Relaxed structures from a DFT study of Th at the coincidence interface of Ir(111) with Ta-terminated WC-type TaN(0001)

They can include metastable forms and reference structures, such as a clean host or a free molecule. Learned potentials proposed many of the starting structures, and made any amorphous part.

A periodic cell (Ir95N39Ta52Th), relaxed in r2SCAN with the first 42 atoms held:
187
Lattice="10.8748 0 0 -5.4374 9.4178 0 -5.4374 3.1393 24.319" pbc="T T T"
N 0.795 2.905 20.418
N 3.692 3.577 20.423
N -1.303 5.081 20.423
N 1.629 5.771 20.401
N -6.347 6.482 20.418
N -0.437 7.926 20.418
N 2.497 8.655 20.423
N -4.267 4.31 20.462
N -3.405 7.219 20.454
N -5.475 9.406 20.454
N -2.546 10.105 20.454
N 0.405 10.814 20.462
N -7.564 11.607 20.462
Ta 5.283 3.018 21.908
Ta -2.583 3.983 21.908
Ta 0.355 4.648 21.879
Ta 3.238 5.229 21.879
Ta -4.751 5.972 21.906
Ta -1.693 6.804 21.905
Ta 1.294 7.435 21.879
Ta -6.691 8.131 21.905
Ta -3.809 8.91 21.89
Ta -0.793 9.563 21.906
Ta -8.689 10.312 21.908
Ta -5.882 11.196 21.906
Ta -3.043 11.796 21.905
Ir 1.629 5.771 24.042
Ir 0.355 3.316 24.122
Ir 3.125 3.526 24.098
Ir -1.063 5.597 24.098
Ir -6.483 5.896 24.122
Ir -5.123 8.137 24.125
Ir 0.139 8.101 24.122
Ir -8.05 8.189 24.098
Ir -2.482 8.158 24.125
Ir -3.821 10.435 24.125
Ir -3.694 5.772 24.177
Ir -6.584 10.38 24.177
Ir -1.148 10.579 24.177
Ir -2.432 3.304 24.312
Ir -5.079 3.487 24.312
Ir -9.352 10.521 24.312
Ir 3.026 1.805 2.116
Ir 5.733 1.823 2.078
Ir 0.287 1.903 2.12
Ir 8.432 1.879 2.079
Ir -1.116 4.221 2.089
Ir 1.651 4.202 2.08
Ir 4.344 4.167 2.088
Ir 7.034 4.189 2.078
Ir -2.503 6.542 2.116
Ir 0.259 6.536 2.08
Ir 5.648 6.541 2.12
Ir 2.976 6.573 2.079
Ir -1.05 8.865 2.12
Ir 1.659 8.922 2.087
Ir 4.364 8.962 2.116
Ir -3.808 8.909 2.192
Ir -1.106 1.1 4.275
Ir 1.63 1.076 4.332
Ir 4.39 1.055 4.275
Ir 7.081 1.054 4.296
Ir -2.453 3.431 4.296
Ir 0.273 3.441 4.305
Ir 2.983 3.415 4.31
Ir 5.694 3.404 4.296
Ir -3.834 5.735 4.275
Ir -1.088 5.774 4.309
Ir 1.629 5.769 4.297
Ir 4.323 5.759 4.304
Ir -5.182 8.116 4.331
Ir -2.437 8.115 4.332
Ir 0.29 8.107 4.306
Ir 2.99 8.118 4.31
Ir -1.099 2.625 6.503
Ir 1.61 2.637 6.536
Ir 4.333 2.64 6.498
Ir 7.066 2.628 6.488
Ir -2.433 4.989 6.499
Ir 0.275 4.99 6.547
Ir 2.978 4.987 6.546
Ir 5.714 4.978 6.502
Ir -3.8 7.315 6.488
Ir -1.077 7.35 6.536
Ir 1.63 7.329 6.547
Ir 4.351 7.32 6.535
Ir -5.194 9.697 6.488
Ir -2.433 9.712 6.488
Ir 0.269 9.701 6.502
Ir 2.984 9.675 6.498
Ir 8.405 1.798 8.683
Ir 0.213 1.885 8.724
Ir 2.998 1.936 8.722
Ir 5.678 1.884 8.682
Ir -1.065 4.18 8.748
Ir 4.349 4.229 8.746
Ir 7.114 4.203 8.683
Ir -2.376 6.497 8.723
Ir 5.7 6.482 8.725
Ir -1.026 8.935 8.726
Ir 1.599 8.892 8.747
Ir 4.26 8.871 8.722
Ir 1.629 4.201 8.784
Ir 0.271 6.55 8.785
Ir 2.985 6.552 8.785
Th -3.811 8.907 8.933
Ir -2.427 3.327 10.872
Ir 5.765 3.473 10.868
Ir 1.544 10.495 10.869
Ir 0.303 3.377 11.034
Ir -3.719 5.744 10.988
Ir 4.362 5.814 11.032
Ir 0.22 8.11 11.035
Ir -6.591 10.408 10.987
Ir -1.118 10.564 10.984
Ir 3.07 3.498 11.115
Ir -1.061 5.653 11.115
Ir 2.874 8.151 11.115
Ir 1.629 5.768 11.199
Ir -5.203 8.071 11.264
Ir -2.391 8.117 11.263
Ir -3.834 10.531 11.265
Ta -0.478 1.78 13.298
Ta 5.315 3.027 13.297
Ta -2.592 3.955 13.296
Ta 0.358 4.636 13.338
Ta 3.247 5.239 13.338
Ta -4.736 5.946 13.299
Ta 1.281 7.439 13.338
Ta -0.773 9.591 13.298
Ta 2.165 10.338 13.296
Ta 2.433 2.411 13.356
Ta -1.682 6.756 13.356
Ta 4.136 8.15 13.356
Ta -3.808 8.911 13.361
N -2.126 2.185 14.763
N 0.798 2.903 14.794
N 3.7 3.582 14.797
N -4.262 4.314 14.763
N -1.302 5.072 14.798
N 1.629 5.771 14.81
N 4.527 6.486 14.794
N -3.408 7.213 14.765
N -0.439 7.925 14.794
N 2.488 8.661 14.798
N -5.479 9.413 14.766
N -2.539 10.105 14.766
N 0.4 10.817 14.763
Ta 2.47 2.383 16.191
Ta 5.393 3.105 16.176
Ta -2.563 3.845 16.176
Ta 0.371 4.569 16.191
Ta 3.299 5.283 16.191
Ta -4.658 6.008 16.178
Ta -1.726 6.737 16.191
Ta 1.217 7.462 16.191
Ta -6.733 8.194 16.191
Ta -3.809 8.911 16.187
Ta -0.87 9.626 16.178
Ta 2.056 10.365 16.176
Ta -5.898 11.098 16.178
N 0.792 2.873 17.61
N 3.726 3.585 17.611
N -4.235 4.317 17.609
N -1.313 5.048 17.611
N 1.629 5.771 17.608
N -6.317 6.495 17.61
N -3.4 7.217 17.612
N -0.463 7.945 17.61
N 2.474 8.681 17.611
N -5.48 9.404 17.612
N -2.546 10.111 17.612
N 0.382 10.838 17.609
N -7.574 11.577 17.609
Ta 5.392 3.103 19.045
Ta -2.564 3.847 19.045
Ta 0.369 4.57 19.028
Ta 3.298 5.281 19.029
Ta -4.658 6.008 19.041
Ta -1.725 6.739 19.04
Ta 1.218 7.462 19.029
Ta -6.731 8.192 19.04
Ta -3.809 8.911 19.044
Ta -0.87 9.627 19.041
Ta -8.816 10.365 19.044
Ta -5.898 11.098 19.041
Ta -2.97 11.801 19.04

A periodic cell (Ir95N39Ta52Th), relaxed in r2SCAN with the first 42 atoms held:
187
Lattice="10.8748 0 0 -5.4374 9.4178 0 -5.4374 3.1393 24.319" pbc="T T T"
N 0.795 2.905 20.418
N 3.692 3.577 20.423
N -1.303 5.081 20.423
N 1.629 5.771 20.401
N -6.347 6.482 20.418
N -0.437 7.926 20.418
N 2.497 8.655 20.423
N -4.267 4.31 20.462
N -3.405 7.219 20.454
N -5.475 9.406 20.454
N -2.546 10.105 20.454
N 0.405 10.814 20.462
N -7.564 11.607 20.462
Ta 5.283 3.018 21.908
Ta -2.583 3.983 21.908
Ta 0.355 4.648 21.879
Ta 3.238 5.229 21.879
Ta -4.751 5.972 21.906
Ta -1.693 6.804 21.905
Ta 1.294 7.435 21.879
Ta -6.691 8.131 21.905
Ta -3.809 8.91 21.89
Ta -0.793 9.563 21.906
Ta -8.689 10.312 21.908
Ta -5.882 11.196 21.906
Ta -3.043 11.796 21.905
Ir 1.629 5.771 24.042
Ir 0.355 3.316 24.122
Ir 3.125 3.526 24.098
Ir -1.063 5.597 24.098
Ir -6.483 5.896 24.122
Ir -5.123 8.137 24.125
Ir 0.139 8.101 24.122
Ir -8.05 8.189 24.098
Ir -2.482 8.158 24.125
Ir -3.821 10.435 24.125
Ir -3.694 5.772 24.177
Ir -6.584 10.38 24.177
Ir -1.148 10.579 24.177
Ir -2.432 3.304 24.312
Ir -5.079 3.487 24.312
Ir -9.352 10.521 24.312
Ir 3.028 1.823 2.119
Ir 5.733 1.848 2.091
Ir 0.286 1.916 2.126
Ir 8.431 1.9 2.079
Ir -1.12 4.239 2.082
Ir 1.654 4.217 2.075
Ir 4.346 4.19 2.088
Ir 7.03 4.212 2.082
Ir -2.506 6.565 2.125
Ir 0.26 6.562 2.079
Ir 2.979 6.597 2.08
Ir 5.651 6.566 2.132
Ir -1.051 8.893 2.125
Ir 1.661 8.951 2.085
Ir 4.363 8.982 2.123
Ir -3.81 8.928 2.196
Ir -1.085 1.115 4.315
Ir 1.63 1.106 4.346
Ir 4.361 1.079 4.312
Ir 7.08 1.09 4.293
Ir 5.693 3.443 4.295
Ir -2.431 3.477 4.261
Ir 0.272 3.471 4.308
Ir 2.962 3.462 4.276
Ir -3.83 5.798 4.318
Ir -1.087 5.808 4.309
Ir 1.632 5.804 4.307
Ir 4.324 5.795 4.313
Ir 0.291 8.117 4.272
Ir -5.182 8.154 4.348
Ir -2.441 8.15 4.347
Ir 2.991 8.154 4.309
Ir -1.086 2.675 6.501
Ir 1.615 2.694 6.529
Ir 4.312 2.702 6.484
Ir 7.091 2.69 6.452
Ir -2.423 5.035 6.503
Ir 0.286 5.035 6.544
Ir 2.977 5.036 6.549
Ir 5.707 5.025 6.524
Ir -3.801 7.379 6.537
Ir -1.063 7.385 6.524
Ir 1.628 7.38 6.545
Ir 4.34 7.365 6.546
Ir -5.178 9.728 6.534
Ir -2.443 9.749 6.537
Ir 0.276 9.714 6.474
Ir 2.974 9.721 6.517
Ir 2.864 1.892 8.732
Ir 8.494 1.866 8.671
Ir -1.046 4.226 8.715
Ir -3.728 4.36 8.699
Ir -2.41 6.636 8.732
Ir -1.15 8.924 8.748
Ir 1.628 8.905 8.749
Ir 4.34 8.938 8.749
Ir -3.816 8.957 8.739
Ir 0.241 1.854 8.765
Th 5.655 1.956 8.85
Ir 1.643 4.249 8.795
Ir 4.326 4.389 8.768
Ir -5.127 6.633 8.774
Ir 0.266 6.599 8.784
Ir 2.976 6.637 8.803
Ir -2.425 3.427 10.821
Ir 0.308 3.42 11.04
Ir -3.65 5.884 10.997
Ir -5.145 8.185 11.047
Ir 0.187 8.197 11.045
Ir -6.634 10.475 11.012
Ir 3.064 3.595 11.074
Ir 5.795 3.775 11.118
Ir -1.028 5.719 11.05
Ir 4.319 5.99 11.105
Ir -2.449 8.249 11.087
Ir 2.824 8.246 11.137
Ir -3.873 10.525 11.064
Ir 1.521 10.65 11.108
Ir 1.625 5.839 11.192
Ir -1.223 10.648 11.179
Ta -0.429 1.744 13.298
Ta 2.399 2.363 13.298
Ta -2.615 3.905 13.28
Ta 0.338 4.638 13.323
Ta 3.234 5.196 13.336
Ta -4.759 5.908 13.294
Ta -1.734 6.747 13.3
Ta 1.291 7.421 13.339
Ta 4.213 8.081 13.311
Ta -3.811 8.886 13.298
Ta -0.792 9.498 13.338
Ta 5.294 2.934 13.356
Ta 2.205 10.223 13.373
N -3.417 7.187 14.743
N -2.549 10.074 14.749
N -2.123 2.142 14.756
N 0.791 2.88 14.786
N 3.702 3.547 14.794
N -4.273 4.266 14.759
N -1.318 5.045 14.774
N 1.628 5.744 14.805
N 4.534 6.447 14.795
N -0.445 7.888 14.802
N 2.502 8.606 14.817
N -5.47 9.373 14.753
N 0.411 10.754 14.785
Ta 2.466 2.359 16.173
Ta 5.392 3.071 16.189
Ta -2.566 3.817 16.167
Ta 0.366 4.545 16.181
Ta 3.3 5.253 16.188
Ta -4.659 5.978 16.171
Ta -1.732 6.708 16.172
Ta 1.217 7.429 16.193
Ta -6.726 8.16 16.182
Ta -3.81 8.885 16.164
Ta -0.873 9.594 16.186
Ta 2.062 10.329 16.197
Ta -5.896 11.072 16.172
N 0.793 2.855 17.603
N 3.722 3.564 17.609
N -4.234 4.298 17.608
N -1.316 5.031 17.603
N 1.627 5.75 17.607
N -6.317 6.475 17.608
N -3.401 7.2 17.603
N -0.467 7.921 17.609
N 2.478 8.654 17.616
N -5.477 9.383 17.605
N -2.552 10.094 17.605
N 0.381 10.816 17.618
N -7.57 11.56 17.611
Ta 5.392 3.092 19.047
Ta -2.563 3.838 19.042
Ta 0.368 4.561 19.024
Ta 3.298 5.271 19.027
Ta -4.657 5.998 19.038
Ta -1.727 6.729 19.034
Ta 1.217 7.451 19.029
Ta -6.729 8.181 19.038
Ta -3.809 8.901 19.038
Ta -0.873 9.616 19.042
Ta -8.815 10.354 19.049
Ta -5.897 11.088 19.038
Ta -2.971 11.791 19.035

A periodic cell (Ir95N39Ta52Th), relaxed in r2SCAN with the first 42 atoms held:
187
Lattice="10.8748 0 0 -5.4374 9.4178 0 -5.4374 3.1393 24.319" pbc="T T T"
N 0.795 2.905 20.418
N 3.692 3.577 20.423
N -1.303 5.081 20.423
N 1.629 5.771 20.401
N -6.347 6.482 20.418
N -0.437 7.926 20.418
N 2.497 8.655 20.423
N -4.267 4.31 20.462
N -3.405 7.219 20.454
N -5.475 9.406 20.454
N -2.546 10.105 20.454
N 0.405 10.814 20.462
N -7.564 11.607 20.462
Ta 5.283 3.018 21.908
Ta -2.583 3.983 21.908
Ta 0.355 4.648 21.879
Ta 3.238 5.229 21.879
Ta -4.751 5.972 21.906
Ta -1.693 6.804 21.905
Ta 1.294 7.435 21.879
Ta -6.691 8.131 21.905
Ta -3.809 8.91 21.89
Ta -0.793 9.563 21.906
Ta -8.689 10.312 21.908
Ta -5.882 11.196 21.906
Ta -3.043 11.796 21.905
Ir 1.629 5.771 24.042
Ir 0.355 3.316 24.122
Ir 3.125 3.526 24.098
Ir -1.063 5.597 24.098
Ir -6.483 5.896 24.122
Ir -5.123 8.137 24.125
Ir 0.139 8.101 24.122
Ir -8.05 8.189 24.098
Ir -2.482 8.158 24.125
Ir -3.821 10.435 24.125
Ir -3.694 5.772 24.177
Ir -6.584 10.38 24.177
Ir -1.148 10.579 24.177
Ir -2.432 3.304 24.312
Ir -5.079 3.487 24.312
Ir -9.352 10.521 24.312
Ir 3.037 1.8 2.119
Ir 5.742 1.819 2.083
Ir 0.296 1.896 2.122
Ir 8.442 1.875 2.079
Ir -1.108 4.21 2.092
Ir 1.663 4.196 2.075
Ir 4.357 4.161 2.088
Ir 7.044 4.183 2.082
Ir -2.497 6.534 2.119
Ir 0.265 6.53 2.077
Ir 5.661 6.534 2.127
Ir 2.989 6.566 2.079
Ir -1.044 8.863 2.125
Ir 1.668 8.92 2.086
Ir 4.373 8.957 2.119
Ir -3.801 8.902 2.191
Ir 4.377 1.036 4.313
Ir 7.093 1.043 4.288
Ir -1.068 1.069 4.309
Ir 1.645 1.063 4.334
Ir -2.438 3.42 4.285
Ir 0.289 3.433 4.291
Ir 3 3.406 4.304
Ir 5.709 3.398 4.295
Ir 4.339 5.749 4.314
Ir -3.821 5.752 4.312
Ir -1.075 5.766 4.305
Ir 1.649 5.758 4.292
Ir -5.168 8.108 4.344
Ir -2.429 8.105 4.334
Ir 0.307 8.099 4.299
Ir 3.005 8.108 4.304
Ir 7.109 2.633 6.449
Ir -1.066 2.624 6.486
Ir 1.62 2.646 6.496
Ir 4.352 2.633 6.511
Ir -2.406 4.976 6.501
Ir 0.302 4.972 6.533
Ir 5.73 4.967 6.527
Ir -3.781 7.324 6.528
Ir -1.051 7.302 6.49
Ir 1.646 7.307 6.537
Ir 4.361 7.303 6.538
Ir -5.156 9.676 6.527
Ir -2.434 9.689 6.515
Ir 0.283 9.682 6.499
Ir 3.006 9.653 6.499
Ir 3.008 4.969 6.565
Ir 8.465 1.804 8.635
Ir 5.757 1.865 8.646
Ir 0.268 1.805 8.728
Ir 2.961 1.845 8.689
Ir -1.034 4.161 8.729
Ir 7.147 4.194 8.688
Ir -2.406 6.55 8.715
Ir -3.79 8.896 8.731
Ir -1.09 8.859 8.696
Ir 1.619 8.874 8.7
Ir 4.373 8.857 8.723
Ir 1.656 4.179 8.782
Ir 4.399 4.21 8.78
Ir 0.285 6.528 8.774
Ir 3.008 6.545 8.781
Ir 5.771 6.54 8.75
Ir 1.693 10.462 10.764
Ir -2.358 3.298 10.86
Ir 5.865 3.546 11.01
Ir -3.674 5.75 10.975
Ir 4.386 5.851 11.04
Ir 0.236 8.034 11.033
Ir -6.587 10.369 11.021
Ir -3.92 10.432 11.009
Th -1.104 10.586 10.962
Ir 0.369 3.34 11.104
Ir 3.057 3.596 11.092
Ir -1.038 5.622 11.092
Ir -5.127 8.079 11.071
Ir -2.453 8.078 11.092
Ir 2.881 8.122 11.07
Ir 1.628 5.771 11.215
Ta -0.504 1.792 13.302
Ta 2.334 2.411 13.322
Ta -2.613 3.976 13.28
Ta 0.324 4.672 13.34
Ta 3.249 5.243 13.339
Ta -4.748 5.987 13.279
Ta -1.697 6.798 13.317
Ta 1.304 7.45 13.338
Ta -6.697 8.168 13.291
Ta -3.755 8.966 13.284
Ta 2.073 10.366 13.286
Ta 5.304 3.069 13.39
Ta -0.818 9.528 13.419
N -2.151 2.194 14.749
N -3.417 7.233 14.738
N -5.491 9.431 14.731
N 0.767 2.918 14.794
N 3.668 3.594 14.804
N -4.279 4.33 14.767
N -1.325 5.085 14.789
N 1.62 5.785 14.808
N 4.527 6.504 14.778
N -0.445 7.931 14.82
N 2.486 8.682 14.775
N -2.586 10.118 14.793
N 0.392 10.836 14.811
Ta 2.449 2.395 16.187
Ta 5.377 3.116 16.203
Ta -2.575 3.855 16.17
Ta 0.355 4.582 16.189
Ta 3.288 5.296 16.189
Ta -4.667 6.023 16.167
Ta -1.739 6.745 16.182
Ta 1.211 7.472 16.192
Ta -6.741 8.206 16.166
Ta -3.826 8.92 16.165
Ta -0.886 9.64 16.207
Ta 2.047 10.373 16.177
Ta -5.914 11.106 16.171
N 0.782 2.88 17.608
N 3.711 3.593 17.616
N -4.241 4.328 17.612
N -1.323 5.056 17.608
N 1.621 5.778 17.607
N -6.324 6.506 17.602
N -3.408 7.226 17.603
N -0.472 7.948 17.615
N 2.47 8.686 17.605
N -5.487 9.408 17.601
N -2.562 10.119 17.615
N 0.376 10.843 17.624
N -7.582 11.583 17.607
Ta -2.568 3.85 19.043
Ta 0.364 4.573 19.027
Ta 3.294 5.286 19.027
Ta -4.662 6.013 19.037
Ta -1.73 6.742 19.037
Ta 1.215 7.465 19.028
Ta -6.734 8.195 19.033
Ta -3.814 8.914 19.039
Ta -0.876 9.629 19.048
Ta -8.819 10.367 19.046
Ta -5.903 11.1 19.037
Ta -2.976 11.805 19.04
Ta 5.387 3.107 19.051

A slab (Ir95N39Ta52Th, net moment 3.9 μB), relaxed in r2SCAN with the first 42 atoms held:
187
Lattice="10.8748 0 0 -5.4374 9.4178 0 0 0 34.94" pbc="T T F"
N 0.794 2.904 13.614
N 3.691 3.576 13.62
N -1.304 5.081 13.62
N 1.628 5.771 13.597
N 4.528 6.481 13.614
N -0.437 7.926 13.614
N 2.497 8.654 13.62
N 2.89 0.687 13.651
N 5.841 1.395 13.658
N 8.748 2.189 13.658
N 6.608 4.309 13.658
N -3.405 7.219 13.651
N 5.399 9.405 13.651
Ta 4.644 0.145 15.103
Ta 7.623 0.894 15.105
Ta -0.446 1.777 15.103
Ta 2.394 2.377 15.102
Ta 5.282 3.017 15.105
Ta 8.292 3.983 15.105
Ta 0.354 4.648 15.075
Ta 3.237 5.228 15.075
Ta 6.123 5.971 15.103
Ta -1.693 6.804 15.102
Ta 1.293 7.435 15.075
Ta 4.184 8.131 15.102
Ta -3.809 8.91 15.086
Ir 1.628 5.771 17.238
Ir 1.616 1.017 17.322
Ir 0.355 3.316 17.318
Ir 3.124 3.526 17.295
Ir -1.064 5.597 17.295
Ir 4.391 5.895 17.318
Ir 0.139 8.101 17.318
Ir 5.751 8.137 17.322
Ir -2.483 8.158 17.322
Ir 2.824 8.189 17.295
Ir 9.727 0.962 17.374
Ir 4.289 1.16 17.374
Ir 7.18 5.771 17.374
Ir 6.96 1.103 17.509
Ir 8.442 3.304 17.509
Ir 5.795 3.487 17.509
Ta 4.556 0.216 6.506
Ta 7.484 0.942 6.506
Ta -0.464 1.665 6.505
Ta 2.465 2.388 6.504
Ta 5.393 3.113 6.506
Ta 8.319 3.838 6.506
Ta 0.372 4.562 6.5
Ta 3.302 5.287 6.5
Ta 6.229 6.012 6.506
Ta -1.72 6.736 6.504
Ta 1.209 7.462 6.5
Ta 4.138 8.186 6.504
Ta -3.809 8.909 6.507
N 2.883 0.697 7.97
N 5.812 1.423 7.971
N 8.739 2.149 7.97
N 0.792 2.872 7.966
N 3.72 3.595 7.966
N 6.646 4.321 7.971
N -1.302 5.046 7.966
N 1.628 5.77 7.961
N 4.557 6.495 7.966
N -3.393 7.22 7.97
N -0.464 7.944 7.966
N 2.466 8.67 7.966
N 5.394 9.394 7.97
Ta 4.557 0.215 9.36
Ta 7.486 0.942 9.361
Ta -0.463 1.667 9.36
Ta 2.465 2.388 9.357
Ta 5.393 3.112 9.361
Ta 8.318 3.84 9.361
Ta 0.372 4.564 9.351
Ta 3.301 5.286 9.351
Ta 6.227 6.012 9.36
Ta -1.72 6.737 9.357
Ta 1.211 7.462 9.351
Ta 4.139 8.187 9.357
Ta -3.809 8.91 9.362
N 2.886 0.696 10.799
N 5.815 1.421 10.8
N 8.738 2.153 10.799
N 0.792 2.873 10.789
N 3.721 3.59 10.789
N 6.643 4.319 10.799
N -1.307 5.048 10.789
N 1.628 5.771 10.778
N 4.556 6.495 10.789
N -3.395 7.218 10.799
N -0.463 7.943 10.789
N 2.47 8.673 10.789
N 5.394 9.397 10.799
Ta 4.565 0.209 12.232
Ta 7.494 0.944 12.236
Ta -0.461 1.677 12.232
Ta 2.466 2.384 12.226
Ta 5.391 3.104 12.236
Ta 8.312 3.846 12.236
Ta 0.37 4.569 12.212
Ta 3.297 5.282 12.212
Ta 6.218 6.008 12.232
Ta -1.723 6.738 12.226
Ta 1.217 7.461 12.212
Ta 4.142 8.189 12.226
Ta -3.809 8.91 12.234
Ir 0.256 0.257 19.607
Ir 2.977 0.298 19.608
Ir 8.37 0.261 19.648
Ir 1.657 2.65 19.616
Ir 4.361 2.688 19.647
Ir -2.409 4.946 19.648
Ir 0.294 4.965 19.612
Ir 2.992 5.019 19.613
Ir -3.785 7.34 19.607
Ir -1.088 7.307 19.616
Ir 1.597 7.329 19.613
Ir 4.318 7.356 19.616
Ir 5.649 0.263 19.651
Ir -1.048 2.59 19.652
Ir 7.066 2.631 19.725
Ir 5.721 5.043 19.651
Ir 0.292 1.831 21.837
Ir 2.991 1.848 21.84
Ir -1.066 4.183 21.84
Ir 1.645 4.2 21.833
Ir 4.351 4.23 21.84
Ir 0.261 6.542 21.833
Ir -2.448 6.553 21.84
Ir 2.982 6.569 21.833
Ir 5.709 6.582 21.837
Ir -3.809 8.909 21.84
Ir -1.114 8.898 21.837
Ir 1.602 8.898 21.84
Ir 4.345 8.91 21.84
Ir 5.692 1.844 21.87
Ir 8.437 1.833 21.87
Ir 7.073 4.216 21.87
Ir 1.631 1.054 24.086
Ir 4.348 1.056 24.059
Ir 7.066 1.056 24.06
Ir 9.79 1.063 24.059
Ir 0.276 3.412 24.065
Ir 2.988 3.413 24.063
Ir 5.704 3.419 24.061
Ir 8.431 3.416 24.061
Ir -1.092 5.771 24.064
Ir 1.629 5.77 24.061
Ir 4.348 5.777 24.066
Ir 7.064 5.773 24.058
Ir -2.456 8.127 24.086
Ir 0.264 8.121 24.065
Ir 2.991 8.127 24.064
Ir 5.713 8.13 24.087
Ir 0.29 0.267 26.34
Ir 2.971 0.264 26.339
Ir 5.703 0.287 26.256
Ir 8.43 0.289 26.254
Ir -1.097 2.621 26.256
Ir 1.634 2.602 26.278
Ir 4.357 2.621 26.254
Ir 7.066 2.631 26.28
Ir -2.463 4.982 26.254
Ir 0.268 4.983 26.272
Ir 2.992 4.984 26.271
Ir 5.719 4.984 26.256
Ir 1.629 7.343 26.272
Ir -3.809 7.362 26.339
Ir -1.114 7.35 26.278
Ir 4.372 7.357 26.279
Ir 5.699 1.838 28.438
Ir 8.436 1.843 28.437
Ir 1.631 4.203 28.442
Ir 7.067 4.211 28.437
Ir 0.273 6.551 28.441
Ir 2.987 6.557 28.442
Ir 0.265 1.921 28.45
Ir 2.996 1.916 28.453
Ir -1.092 4.199 28.462
Ir 4.353 4.198 28.462
Ir -2.39 6.513 28.451
Ir 5.647 6.514 28.451
Ir -1.021 8.877 28.451
Ir 1.629 8.914 28.462
Ir 4.284 8.88 28.453
Th -3.81 8.909 29.392
